Relaxed surfaces of Zr5CSb3 (Pnma)

Miller indices refer to the conventional cell with roughly a = 20.7 Å, b = 3.7 Å, c = 12.9 Å. A slab's termination, or an adsorbate's site, needn't be the most stable one. Unless it was free, the lattice is the bulk crystal's, which may come from another functional.

A (100) slab (4 C, 12 Sb and 20 Zr atoms), relaxed in r2SCAN:
36
Lattice="3.612 0 0 0 12.9268 0 0 0 34.0572" pbc="T T F"
Sb 2.709 4.885 7.492
Zr 0.903 7.127 7.88
Sb 2.709 9.212 8.92
Zr 0.903 3.822 9.619
Sb 0.903 0.872 10.098
Zr 2.709 6.367 10.194
Zr 2.709 11.537 10.849
C 2.709 4.29 11.093
Zr 0.903 8.749 11.265
Zr 2.709 2.276 11.992
C 0.903 10.766 12.159
Zr 0.903 5.067 12.413
Zr 0.903 12.826 13.097
Sb 2.709 7.341 13.167
Zr 2.709 10.29 13.61
Sb 0.903 2.757 14.318
Zr 2.709 0.738 15.508
Sb 0.903 11.32 15.76
Sb 2.709 1.607 18.297
Zr 0.903 12.189 18.549
Sb 2.709 10.17 19.739
Zr 0.903 2.636 20.447
Sb 0.903 5.586 20.89
Zr 2.709 0.101 20.961
Zr 2.709 7.86 21.645
C 2.709 2.161 21.898
Zr 0.903 10.651 22.066
Zr 2.709 4.177 22.792
C 0.903 8.637 22.964
Zr 0.903 1.39 23.208
Zr 0.903 6.56 23.863
Sb 2.709 12.054 23.96
Zr 2.709 9.105 24.438
Sb 0.903 3.715 25.138
Zr 2.709 5.8 26.177
Sb 0.903 8.041 26.566

A (111) slab (16 C, 48 Sb and 80 Zr atoms), relaxed in r2SCAN:
144
Lattice="13.4219 0 0 0.972 21.8715 0 0 0 28.2439" pbc="T T F"
Sb 9.047 2.54 7.223
Zr 6.733 4.213 7.54
Zr 1.181 3.062 7.632
Sb 4.306 12.371 7.674
Sb 3.977 3.731 7.845
Sb 12.974 0.724 7.868
Zr 13.423 5.836 7.869
Zr 11.651 3.383 8.317
Zr 8.507 15.985 8.306
Zr 7.869 6.842 8.417
Sb 2.306 7.534 8.364
Sb 10.719 6.264 8.461
Zr 1.692 16.502 8.537
Zr 3.861 9.824 8.675
Zr 5.344 14.686 8.855
Zr 4.932 6.328 9.025
Sb 8.125 13.342 9.032
Sb 13.248 14.477 9.071
Zr 10.284 0.737 9.225
C 3.399 15.547 9.151
Zr 13.54 20.11 9.243
C 13.595 4.168 9.279
C 10.163 16.368 9.4
C 6.884 5.203 9.529
Zr 8.93 4.214 9.722
Sb 6.351 8.862 9.774
Zr 12.116 17.221 9.765
Sb 6.536 17.277 9.837
Zr 2.207 4.983 9.933
Sb 10.71 19.821 9.883
Zr 2.575 13.622 9.986
Zr 5.882 11.737 10.2
Zr 0.181 2.331 10.618
Zr 5.671 3.577 10.554
Zr 10.446 14.582 10.634
Sb 7.885 1.63 10.66
Sb 1.609 18.237 10.765
Zr 12.393 5.149 10.956
Zr 9.241 17.452 11.116
Zr 3.651 8.142 11.217
Zr 3.775 16.3 11.155
Sb 3.165 11.023 11.253
Sb 3.005 2.587 11.442
Sb 13.16 21.816 11.473
Zr 6.895 6.186 11.588
Zr 7.32 14.856 11.569
Zr 10.669 2.565 11.694
Zr 14.032 15.566 11.834
Sb 1.199 6.804 12.023
C 2.58 14.562 12.132
Sb 9.734 5.57 12.207
Zr 3.972 5.412 12.442
Zr 4.578 13.522 12.387
C 9.298 15.501 12.4
Zr 12.554 19.057 12.356
C 12.641 3.401 12.491
Zr 10.318 21.661 12.459
Sb 12.262 13.372 12.626
Sb 7.322 12.137 12.747
C 5.965 4.379 12.758
Zr 7.918 3.374 13.066
Zr 11.288 16.326 13.177
Zr 1.177 4.109 13.271
Zr 1.662 12.724 13.307
Sb 5.482 7.881 13.524
Sb 5.564 16.285 13.46
Sb 9.745 18.97 13.536
Zr 4.882 10.684 13.659
Zr 12.645 1.533 13.915
Zr 4.753 2.704 13.878
Zr 9.561 13.732 13.929
Sb 6.97 0.707 14.012
Sb 14.042 17.291 14.232
Zr 11.451 4.266 14.315
Zr 8.367 16.466 14.329
Zr 2.836 15.294 14.366
Zr 2.707 7.314 14.585
Sb 2.108 10.117 14.719
Sb 12.239 20.899 14.708
Sb 2.026 1.713 14.784
Zr 5.927 5.275 14.937
Zr 6.413 13.89 14.972
Zr 9.724 1.672 15.067
Zr 13.094 14.625 15.178
Sb 0.268 5.861 15.497
C 1.625 13.619 15.486
Sb 8.75 4.627 15.618
C 11.713 2.498 15.844
Zr 3.618 12.586 15.802
C 8.371 14.598 15.753
Zr 11.666 18.209 15.784
Zr 3.012 4.477 15.857
Zr 9.429 20.813 15.888
Sb 11.277 12.428 16.037
C 5.01 3.436 16.112
Sb 6.391 11.195 16.221
Zr 6.98 2.433 16.409
Zr 10.342 15.433 16.55
Zr 0.269 3.142 16.675
Zr 0.695 11.813 16.656
Sb 4.584 15.412 16.801
Sb 8.824 18.053 16.77
Sb 4.425 6.975 16.991
Zr 3.939 9.856 17.026
Zr 11.771 0.547 17.128
Zr 3.814 1.698 17.088
Zr 8.618 12.849 17.288
Sb 6.953 21.633 17.478
Zr 10.565 3.416 17.61
Zr 7.409 15.667 17.626
Sb 13.127 16.369 17.584
Zr 1.919 14.421 17.69
Zr 1.708 6.262 18.044
Zr 5.015 4.376 18.258
Zr 5.383 13.015 18.311
Sb 1.054 0.722 18.406
Sb 11.274 20.049 18.36
Zr 8.895 0.777 18.479
Sb 1.238 9.136 18.47
Zr 12.082 13.784 18.522
C 0.705 12.795 18.715
C 10.849 1.63 18.844
C 7.416 13.83 18.965
Zr 10.728 17.261 19.018
Zr 8.444 19.76 19.001
C 4.19 2.452 19.092
Sb 7.764 3.522 19.172
Sb 12.886 4.656 19.211
Zr 2.658 11.67 19.218
Zr 2.246 3.313 19.389
Zr 3.729 8.175 19.569
Zr 5.898 1.496 19.707
Zr 13.143 11.157 19.827
Sb 10.293 11.734 19.783
Zr 12.505 2.013 19.938
Sb 5.284 10.465 19.88
Zr 9.361 14.615 19.927
Zr 7.589 12.162 20.375
Sb 3.613 14.267 20.399
Sb 8.038 17.274 20.376
Sb 3.283 5.628 20.57
Zr 6.409 14.936 20.612
Zr 0.857 13.785 20.704
Sb 11.965 15.458 21.021

A (211) slab (16 C, 48 Sb and 80 Zr atoms), relaxed in r2SCAN:
144
Lattice="13.4219 0 0 1.9441 22.6863 0 0 0 28.9616" pbc="T T F"
Zr 8.403 14.26 7.824
Zr 1.638 14.702 7.941
Sb 8.027 11.543 8.335
Zr 5.289 12.848 8.438
Sb 13.041 12.835 8.422
C 3.279 13.579 8.404
Sb 8.207 0.383 8.487
Sb 6.447 7.075 8.467
Sb 14.049 21.448 8.84
Zr 0.255 1.12 8.861
C 10.082 14.734 8.864
Zr 5.869 1.944 9.004
Sb 3.12 1.349 9.257
Sb 6.37 15.513 9.289
Zr 12.021 15.563 9.263
Zr 2.278 11.938 9.438
Zr 5.925 9.768 9.49
Sb 10.81 18.219 9.517
Zr 10.754 1.236 9.664
Zr 13.584 18.823 9.691
Zr 12.522 3.765 9.774
Zr 4.028 6.711 9.851
Zr 10.339 12.857 10.016
Zr 6.936 4.645 10.053
Sb 1.629 5.184 10.108
Sb 3.1 9.328 10.246
Sb 1.512 16.436 10.172
Zr 11.362 21.018 10.239
Sb 9.78 4.001 10.287
Zr 3.729 14.478 10.513
Zr 9.15 15.699 10.637
C 12.707 1.79 10.747
Zr 4.106 3.748 10.791
Zr 7.258 13.089 10.94
C 6.085 2.689 11.071
Zr 8.059 1.701 11.187
Zr 13.946 13.816 11.247
Zr 1.367 2.431 11.449
C 2.501 12.779 11.53
Zr 4.522 11.697 11.585
C 9.184 13.715 11.845
Zr 14.661 22.451 11.798
Sb 12.187 11.538 11.895
Sb 9.006 21.659 11.863
Zr 4.8 0.933 11.953
Sb 7.284 10.304 11.95
Zr 12.415 17.125 12.014
Sb 5.609 6.064 12.177
Sb 13.207 19.92 12.372
Zr 11.527 2.505 12.544
Zr 1.591 10.864 12.507
Zr 11.19 14.409 12.631
Zr 4.82 8.799 12.65
Sb 4.067 22.562 12.727
Sb 5.462 14.385 12.898
Zr 2.791 5.484 12.969
Zr 11.747 22.547 12.978
Zr 9.469 11.835 13.222
Sb 9.686 17.054 13.17
Zr 6.052 3.368 13.28
Sb 2.086 8.178 13.629
Zr 10.503 19.772 13.626
Sb 0.355 4.042 13.71
C 11.783 0.558 13.831
Sb 8.857 2.745 13.82
Zr 2.769 13.357 13.753
Sb 13.951 15.356 13.753
Zr 8.272 14.514 13.873
Zr 3.081 2.578 14.028
C 5.058 1.472 14.227
Zr 6.305 11.883 14.271
Zr 7.021 0.452 14.437
Zr 13.018 12.632 14.525
Zr 0.313 1.202 14.691
C 1.56 11.612 14.735
Zr 3.537 10.506 14.933
Sb 11.183 10.339 15.141
C 8.256 12.526 15.131
Zr 13.711 21.257 15.088
Sb 8.032 20.415 15.209
Zr 5.793 22.414 15.209
Sb 4.532 4.907 15.333
Sb 6.262 9.042 15.251
Zr 11.481 15.999 15.336
Zr 10.57 1.249 15.74
Zr 13.988 9.716 15.682
Sb 12.297 18.716 15.792
Zr 3.826 7.6 15.993
Zr 10.237 13.223 15.983
Sb 3.1 21.386 16.063
Sb 4.495 13.209 16.235
Zr 1.798 4.285 16.311
Zr 10.794 21.362 16.33
Zr 8.513 10.579 16.417
Zr 5.027 2.22 16.454
Sb 8.777 15.85 16.589
Sb 1.009 7.021 16.785
Zr 9.568 18.645 16.948
Sb 12.756 2.78 17.012
Zr 1.817 12.151 17.008
Sb 7.852 1.546 17.067
Sb 12.978 14.111 17.099
C 12.8 22.055 17.116
Zr 7.322 13.319 17.164
C 4.117 0.306 17.431
Zr 2.095 1.388 17.377
Zr 5.251 10.653 17.512
Zr 8.037 21.955 17.714
Zr 11.98 11.384 17.774
C 13.954 10.395 17.891
Zr 14.725 22.682 18.021
Zr 2.512 9.336 18.171
C 7.332 11.294 18.215
Zr 12.834 20.072 18.324
Zr 4.833 21.292 18.449
Sb 3.518 3.756 18.716
Sb 10.26 9.083 18.674
Zr 10.622 14.753 18.723
Sb 7.05 19.334 18.789
Zr 9.7 0.228 18.945
Sb 4.988 7.901 18.853
Zr 13.103 8.439 18.909
Zr 2.59 6.373 19.111
Zr 7.518 9.319 19.187
Zr 9.285 11.849 19.298
Zr 8.4 16.948 19.271
Sb 11.174 17.552 19.444
Zr 4.34 1.146 19.524
Zr 0.692 3.317 19.472
Sb 3.497 11.736 19.705
Zr 9.962 20.208 19.699
Sb 2.192 20.258 19.673
Zr 14.17 11.14 19.957
Zr 6.362 11.965 20.1
Sb 7.934 14.323 20.121
C 11.902 21.037 20.098
Zr 1.329 0.236 20.523
Sb 6.998 0.249 20.54
Sb 13.592 6.01 20.494
Sb 11.832 12.702 20.475
Sb 12.013 1.541 20.626
C 5.283 22.191 20.557
Zr 6.924 21.069 21.02
Zr 13.581 21.51 21.138

A (311) slab (16 C, 48 Sb and 80 Zr atoms), relaxed in r2SCAN:
144
Lattice="13.4219 0 0 2.9161 23.9828 0 0 0 28.0773" pbc="T T F"
Sb 2.777 22.453 7.786
Sb 12.018 23.947 7.784
Zr 1.426 0.781 7.977
Zr 7.035 1.955 8.198
Sb 4.305 1.308 8.347
Zr 9.13 14.51 8.259
Sb 7.427 7.145 8.368
Sb 8.815 11.738 8.435
Zr 2.409 14.937 8.46
Zr 6.063 13.003 8.7
Sb 13.83 13.003 8.695
Zr 11.865 0.863 8.83
C 4.056 13.745 8.783
Zr 13.639 3.423 8.894
Zr 13.678 21.973 9.164
C 10.793 14.868 9.349
Zr 6.752 9.809 9.381
Sb 10.911 3.7 9.478
Zr 8.056 4.525 9.562
Sb 2.655 4.938 9.591
Zr 4.954 6.631 9.627
Zr 3.063 11.972 9.589
C 0.437 1.452 9.832
Zr 12.747 15.595 9.82
Sb 7.103 15.553 9.877
Sb 3.934 9.255 10.045
Zr 13.954 18.587 10.009
Zr 5.215 3.556 10.144
C 7.219 2.477 10.337
Zr 11.122 12.862 10.251
Zr 9.189 1.464 10.37
Zr 2.486 2.104 10.632
Sb 11.274 18.148 10.556
Sb 11.097 22.59 10.605
Sb 2.293 16.458 10.839
Zr 3.419 23.341 10.75
Zr 5.949 0.624 10.992
Zr 4.486 14.394 10.959
Sb 15.516 20.758 11.091
Zr 8.043 12.941 11.21
Zr 9.87 15.591 11.245
Zr 14.752 13.678 11.608
Sb 6.228 23.443 11.637
Zr 12.658 2.017 11.687
Zr 5.312 11.475 11.675
Sb 6.662 5.72 11.806
C 3.28 12.56 11.762
Sb 8.093 10.063 11.879
Zr 13.88 23.358 11.865
Sb 12.984 11.329 11.965
Zr 12.666 20.483 12.033
C 9.988 13.476 12.187
Zr 5.673 8.426 12.404
Zr 3.843 5.02 12.469
Zr 2.391 10.514 12.48
Zr 7.179 2.902 12.599
Zr 13.266 16.933 12.597
C 15.859 23.942 12.816
Sb 10.009 2.176 13.063
Sb 1.463 3.44 13.051
Zr 11.985 14.107 13.056
Zr 4.222 2.004 13.235
C 6.215 0.884 13.311
Sb 2.956 7.657 13.277
Zr 10.274 11.453 13.317
Sb 6.237 13.99 13.299
Zr 11.098 23.806 13.369
Zr 1.467 0.527 13.721
Sb 10.19 20.979 13.761
Zr 15.852 21.804 13.816
Sb 10.59 16.689 13.891
Zr 3.529 12.869 14.025
Zr 7.949 22.986 14.052
Sb 14.31 19.166 14.186
Zr 9.048 14.052 14.262
Sb 14.71 14.876 14.316
Zr 7.095 11.346 14.356
Zr 13.801 12.049 14.709
Zr 11.71 0.419 14.76
Sb 5.606 4.216 14.8
Zr 4.34 9.869 14.843
C 2.347 10.988 14.767
Sb 5.241 21.865 14.778
Sb 7.099 8.433 15.027
Sb 11.975 9.696 15.014
Zr 12.915 21.748 15.021
C 9.041 11.913 15.261
Zr 1.383 8.97 15.478
Zr 11.634 18.922 15.48
Zr 6.17 1.358 15.598
Zr 4.718 6.853 15.608
Zr 2.888 3.446 15.674
C 14.912 22.379 15.89
Zr 12.233 15.372 16.044
Sb 9 0.543 16.113
Sb 0.468 1.81 16.198
Zr 11.019 12.497 16.212
Sb 1.899 6.152 16.271
C 8.198 23.295 16.315
Zr 3.25 0.397 16.402
Zr 9.326 9.856 16.391
Sb 5.25 12.412 16.441
Zr 10.148 22.177 16.469
Zr 15.03 20.264 16.832
Zr 3.435 22.914 16.868
Sb 9.383 15.097 16.986
Zr 2.612 11.249 17.085
Zr 6.992 21.462 17.118
Sb 9.185 19.397 17.239
Zr 8.059 12.515 17.327
Zr 6.076 9.769 17.445
Sb 13.802 13.266 17.472
Sb 13.626 17.707 17.521
C 1.343 9.395 17.74
Zr 12.795 10.409 17.708
Zr 13.777 22.993 17.827
Zr 3.347 8.316 17.933
Sb 4.628 2.617 18.032
Zr 10.946 17.268 18.068
C 8.125 10.42 18.246
Sb 4.374 20.302 18.201
Zr 12.152 20.26 18.258
Zr 3.608 5.241 18.45
Sb 5.907 6.934 18.486
Zr 13.928 7.347 18.516
Zr 8.414 23.884 18.489
Sb 11.072 8.173 18.599
Zr 1.81 2.064 18.697
C 14.106 20.987 18.729
Zr 11.222 13.882 18.913
Zr 8.345 8.449 19.183
Zr 10.118 11.009 19.247
C 7.422 22.11 19.294
Zr 5.415 22.853 19.377
Sb 11.069 22.852 19.383
Sb 13.168 0.134 19.642
Zr 9.069 20.918 19.618
Sb 1.134 4.727 19.71
Sb 4.257 10.565 19.73
Zr 15.77 21.345 19.818
Zr 1.527 9.917 19.879
Zr 7.136 11.091 20.1
Sb 12.882 11.908 20.293
Sb 8.701 13.402 20.291
